Relaxed structures: I-42d MgGeP2(001) on Pnnm OsSb2(010)

4 cells of MgGeP2(001) on 7 of OsSb2(010), with [010] along [100]; the film is strained by +3.6% and −1.8% in the plane and −1.1% along its normal. The learned potential PET-MAD placed the film on the substrate, for up to three pairs of terminations. DFT then relaxed up to 6 Å on each side of the interface, with the rest of the substrate held and the rest of the film rigid, and the same atoms of each slab alone.

The interface (28 Ge, 28 Mg, 49 Os, 56 P and 98 Sb atoms), relaxed in r2SCAN+rVV10:
259
Lattice="0 5.95 0 -22.579 0 0 0 0 56" pbc="T T F"
Sb -20.97 4.148 7.356
Sb -17.744 4.148 7.356
Sb -14.519 4.148 7.356
Sb -11.293 4.148 7.356
Sb -8.068 4.148 7.356
Sb -4.842 4.148 7.356
Sb -1.617 4.148 7.356
Os -19.355 5.864 8.592
Os -16.13 5.864 8.592
Os -12.904 5.864 8.592
Os -9.679 5.864 8.592
Os -6.453 5.864 8.592
Os -3.227 5.864 8.592
Os -0.002 5.864 8.592
Sb -20.968 1.901 9.311
Sb -17.742 1.901 9.311
Sb -14.517 1.901 9.311
Sb -11.291 1.901 9.311
Sb -8.066 1.901 9.311
Sb -4.84 1.901 9.311
Sb -1.615 1.901 9.311
Sb -19.355 4.85 10.887
Sb -16.13 4.85 10.887
Sb -12.904 4.85 10.887
Sb -9.679 4.85 10.887
Sb -6.453 4.85 10.887
Sb -3.228 4.85 10.887
Sb -0.002 4.85 10.887
Os -20.969 2.957 11.791
Os -17.744 2.957 11.791
Os -14.518 2.957 11.791
Os -11.293 2.957 11.791
Os -8.067 2.957 11.791
Os -4.841 2.957 11.791
Os -1.616 2.957 11.791
Sb -19.354 1.079 12.744
Sb -16.128 1.079 12.744
Sb -12.902 1.079 12.744
Sb -9.677 1.079 12.744
Sb -6.451 1.079 12.744
Sb -3.226 1.079 12.744
Sb 0 1.079 12.744
Sb -20.966 4.054 14.199
Sb -17.741 4.054 14.199
Sb -14.515 4.054 14.199
Sb -11.29 4.054 14.199
Sb -8.064 4.054 14.199
Sb -4.838 4.054 14.199
Sb -1.613 4.054 14.199
Os -19.354 0 15.148
Os -16.128 0 15.148
Os -12.902 0 15.148
Os -9.677 0 15.148
Os -6.451 0 15.148
Os -3.226 0 15.148
Os 0 0 15.148
Sb -20.966 1.896 16.096
Sb -17.741 1.896 16.096
Sb -14.515 1.896 16.096
Sb -11.29 1.896 16.096
Sb -8.064 1.896 16.096
Sb -4.838 1.896 16.096
Sb -1.613 1.896 16.096
Sb -19.354 4.871 17.551
Sb -16.128 4.871 17.551
Sb -12.902 4.871 17.551
Sb -9.677 4.871 17.551
Sb -6.451 4.871 17.551
Sb -3.226 4.871 17.551
Sb 0 4.871 17.551
Os -20.966 2.975 18.499
Os -17.741 2.975 18.499
Os -14.515 2.975 18.499
Os -11.29 2.975 18.499
Os -8.064 2.975 18.499
Os -4.838 2.975 18.499
Os -1.613 2.975 18.499
Sb -19.354 1.079 19.447
Sb -16.128 1.079 19.447
Sb -12.902 1.079 19.447
Sb -9.677 1.079 19.447
Sb -6.451 1.079 19.447
Sb -3.226 1.079 19.447
Sb 0 1.079 19.447
Sb -20.966 4.054 20.903
Sb -17.741 4.054 20.903
Sb -14.515 4.054 20.903
Sb -11.29 4.054 20.903
Sb -8.064 4.054 20.903
Sb -4.838 4.054 20.903
Sb -1.613 4.054 20.903
Os -19.354 0 21.851
Os -16.128 0 21.851
Os -12.902 0 21.851
Os -9.677 0 21.851
Os -6.451 0 21.851
Os -3.226 0 21.851
Os 0 0 21.851
Sb -20.966 1.896 22.799
Sb -17.741 1.896 22.799
Sb -14.515 1.896 22.799
Sb -11.29 1.896 22.799
Sb -8.064 1.896 22.799
Sb -4.838 1.896 22.799
Sb -1.613 1.896 22.799
Sb -19.354 4.871 24.254
Sb -16.128 4.871 24.254
Sb -12.902 4.871 24.254
Sb -9.677 4.871 24.254
Sb -6.451 4.871 24.254
Sb -3.226 4.871 24.254
Sb 0 4.871 24.254
Os -20.976 2.989 25.212
Os -17.758 2.992 25.184
Os -14.512 2.964 25.163
Os -8.047 2.969 25.167
Os -4.823 2.976 25.208
Os -1.596 2.982 25.175
Os -11.314 2.97 25.279
Sb -19.382 1.095 26.147
Sb -16.16 1.096 26.118
Sb -12.918 1.069 26.224
Sb -9.642 1.075 26.199
Sb -6.415 1.071 26.172
Sb -3.216 1.088 26.153
Sb -0.009 1.083 26.184
Sb -14.541 4.096 27.443
Sb -7.935 4.069 27.493
Sb -1.583 4.109 27.519
Sb -17.766 4.078 27.568
Sb -4.826 4.032 27.673
Sb -21.028 4.081 27.65
Sb -11.297 4.139 27.854
Os -16.157 0.024 28.513
Os -6.355 0.055 28.613
Os -19.367 5.942 28.63
Os -3.158 5.906 28.608
Os -0.07 0.097 28.659
Os -9.33 5.869 28.663
Os -13.291 5.901 28.826
Sb -7.986 2.032 29.398
Sb -14.632 2.125 29.376
Sb -1.7 2.055 29.439
Sb -21.016 1.921 29.511
Sb -17.775 1.95 29.475
Sb -11.255 1.57 29.559
Sb -4.815 1.869 29.584
P -14.992 5.033 30.293
P -9.024 4.678 30.571
P -2.942 4.737 30.555
P -19.233 4.998 30.65
Ge -6.853 5.363 31.105
Ge -0.795 5.381 31.102
Ge -12.838 5.676 31.367
Mg -9.882 2.646 31.829
Mg -15.966 2.221 31.939
Mg -20.422 3.105 31.937
Mg -3.866 2.847 32.01
Ge -17.673 0.029 32.053
P -2.229 1.028 32.657
P -8.061 1.072 32.653
P -11.548 4.241 32.797
P -13.893 1.165 32.89
P -22.488 4.112 32.858
P -5.752 4.211 32.863
P -19.47 1.114 33.124
P -16.942 4.089 33.214
Mg -9.729 5.645 34.043
Ge -6.97 2.628 34.081
Ge -1.262 2.633 34.087
Mg -4.032 5.704 34.061
Ge -12.625 2.67 34.166
Mg -15.302 5.591 34.345
Mg -21.154 5.655 34.313
Ge -18.279 2.651 34.404
P -11.151 1.355 35.426
P -5.516 1.359 35.437
P -8.389 3.93 35.435
P -2.716 3.941 35.418
P -22.521 1.402 35.546
P -16.801 1.329 35.567
P -13.942 3.897 35.591
P -19.692 3.99 35.589
Ge -21.065 2.655 36.819
Ge -15.421 2.655 36.819
Ge -9.776 2.655 36.819
Ge -4.131 2.655 36.819
Mg -18.241 5.631 36.805
Mg -12.596 5.631 36.805
Mg -6.951 5.631 36.805
Mg -1.306 5.631 36.805
P -19.816 1.175 38.123
P -14.171 1.175 38.123
P -8.527 1.175 38.123
P -2.882 1.175 38.123
P -22.31 4.14 38.124
P -16.665 4.14 38.124
P -11.02 4.14 38.124
P -5.375 4.14 38.124
Ge -21.064 5.634 39.419
Ge -15.419 5.634 39.419
Ge -9.774 5.634 39.419
Ge -4.129 5.634 39.419
Mg -18.241 2.657 39.451
Mg -12.597 2.657 39.451
Mg -6.952 2.657 39.451
Mg -1.307 2.657 39.451
P -22.472 0.97 40.743
P -16.827 0.97 40.743
P -11.182 0.97 40.743
P -5.538 0.97 40.743
P -19.658 4.343 40.742
P -14.013 4.343 40.742
P -8.368 4.343 40.742
P -2.724 4.343 40.742
Mg -21.063 2.656 42.043
Mg -15.418 2.656 42.043
Mg -9.774 2.656 42.043
Mg -4.129 2.656 42.043
Ge -18.243 5.63 42.058
Ge -12.598 5.63 42.058
Ge -6.953 5.63 42.058
Ge -1.309 5.63 42.058
P -19.5 1.169 43.339
P -13.856 1.169 43.339
P -8.211 1.169 43.339
P -2.566 1.169 43.339
P -16.961 4.175 43.389
P -11.316 4.175 43.389
P -5.671 4.175 43.389
P -0.027 4.175 43.389
Ge -18.236 2.635 44.612
Ge -12.592 2.635 44.612
Ge -6.947 2.635 44.612
Ge -1.302 2.635 44.612
Mg -21.062 5.711 44.759
Mg -15.417 5.711 44.759
Mg -9.772 5.711 44.759
Mg -4.128 5.711 44.759
P -19.613 3.947 45.931
P -13.969 3.947 45.931
P -8.324 3.947 45.931
P -2.679 3.947 45.931
P -16.934 1.366 46.106
P -11.289 1.366 46.106
P -5.645 1.366 46.106
P 0 1.366 46.106
Ge -21.401 3.12 47.098
Ge -15.757 3.12 47.098
Ge -10.112 3.12 47.098
Ge -4.467 3.12 47.098
Mg -18.115 5.343 47.436
Mg -12.471 5.343 47.436
Mg -6.826 5.343 47.436
Mg -1.181 5.343 47.436
P -21.766 4.55 48.685
P -16.121 4.55 48.685
P -10.476 4.55 48.685
P -4.831 4.55 48.685

The strained slab of I-42d MgGeP2(001) alone (28 Ge, 28 Mg and 56 P atoms), relaxed in r2SCAN+rVV10:
112
Lattice="0 5.95 0 -22.579 0 0 0 0 32" pbc="T T F"
P -8.843 5.034 6.836
P -3.24 5.173 6.883
P -14.891 4.629 7.127
P -19.204 0.03 7.667
Mg -9.454 2.915 7.964
Mg -3.846 3.058 8.015
Mg -15.494 2.355 8.253
Ge -16.916 5.907 8.285
Ge -13.219 5.238 8.438
Ge -7.38 5.432 8.361
Ge -1.766 5.587 8.394
Mg -20.355 3.828 8.47
P -19.757 1.486 9.271
P -11.408 4.057 9.302
P -5.726 4.193 9.421
P -8.19 1.332 9.477
P -2.561 1.478 9.503
P -0.089 4.396 9.464
P -13.789 1.161 9.596
P -16.709 3.995 9.648
Mg -9.846 5.678 10.621
Ge -18.277 2.691 10.74
Mg -4.17 5.797 10.7
Ge -12.511 2.654 10.824
Ge -6.937 2.764 10.833
Ge -1.258 2.872 10.827
Mg -21.112 5.933 10.813
Mg -15.372 5.657 10.984
P -19.69 4.067 12.018
P -16.848 1.45 12.128
P -11.106 1.387 12.121
P -5.539 1.461 12.129
P -8.397 4.088 12.069
P -2.757 4.129 12.086
P -22.532 1.528 12.177
P -13.886 3.97 12.178
Ge -21.059 2.764 13.428
Ge -15.414 2.764 13.428
Ge -9.769 2.764 13.428
Ge -4.125 2.764 13.428
Mg -18.234 5.74 13.414
Mg -12.59 5.74 13.414
Mg -6.945 5.74 13.414
Mg -1.3 5.74 13.414
P -19.81 1.283 14.732
P -14.165 1.283 14.732
P -8.521 1.283 14.732
P -2.876 1.283 14.732
P -22.303 4.248 14.733
P -16.659 4.248 14.733
P -11.014 4.248 14.733
P -5.369 4.248 14.733
Ge -21.057 5.742 16.028
Ge -15.412 5.742 16.028
Ge -9.768 5.742 16.028
Ge -4.123 5.742 16.028
Mg -18.235 2.765 16.06
Mg -12.59 2.765 16.06
Mg -6.946 2.765 16.06
Mg -1.301 2.765 16.06
P -22.465 1.078 17.352
P -16.821 1.078 17.352
P -11.176 1.078 17.352
P -5.531 1.078 17.352
P -19.652 4.452 17.351
P -14.007 4.452 17.351
P -8.362 4.452 17.351
P -2.717 4.452 17.351
Mg -21.057 2.765 18.652
Mg -15.412 2.765 18.652
Mg -9.767 2.765 18.652
Mg -4.122 2.765 18.652
Ge -18.237 5.739 18.666
Ge -12.592 5.739 18.666
Ge -6.947 5.739 18.666
Ge -1.302 5.739 18.666
P -19.494 1.277 19.948
P -13.849 1.277 19.948
P -8.205 1.277 19.948
P -2.56 1.277 19.948
P -16.954 4.283 19.998
P -11.31 4.283 19.998
P -5.665 4.283 19.998
P -0.02 4.283 19.998
Ge -18.23 2.743 21.221
Ge -12.585 2.743 21.221
Ge -6.941 2.743 21.221
Ge -1.296 2.743 21.221
Mg -21.056 5.82 21.367
Mg -15.411 5.82 21.367
Mg -9.766 5.82 21.367
Mg -4.121 5.82 21.367
P -19.607 4.056 22.54
P -13.962 4.056 22.54
P -8.318 4.056 22.54
P -2.673 4.056 22.54
P -22.572 1.474 22.715
P -16.928 1.474 22.715
P -11.283 1.474 22.715
P -5.638 1.474 22.715
Ge -21.395 3.228 23.707
Ge -15.751 3.228 23.707
Ge -10.106 3.228 23.707
Ge -4.461 3.228 23.707
Mg -18.109 5.452 24.044
Mg -12.464 5.452 24.044
Mg -6.82 5.452 24.044
Mg -1.175 5.452 24.044
P -21.759 4.658 25.294
P -16.115 4.658 25.294
P -10.47 4.658 25.294
P -4.825 4.658 25.294
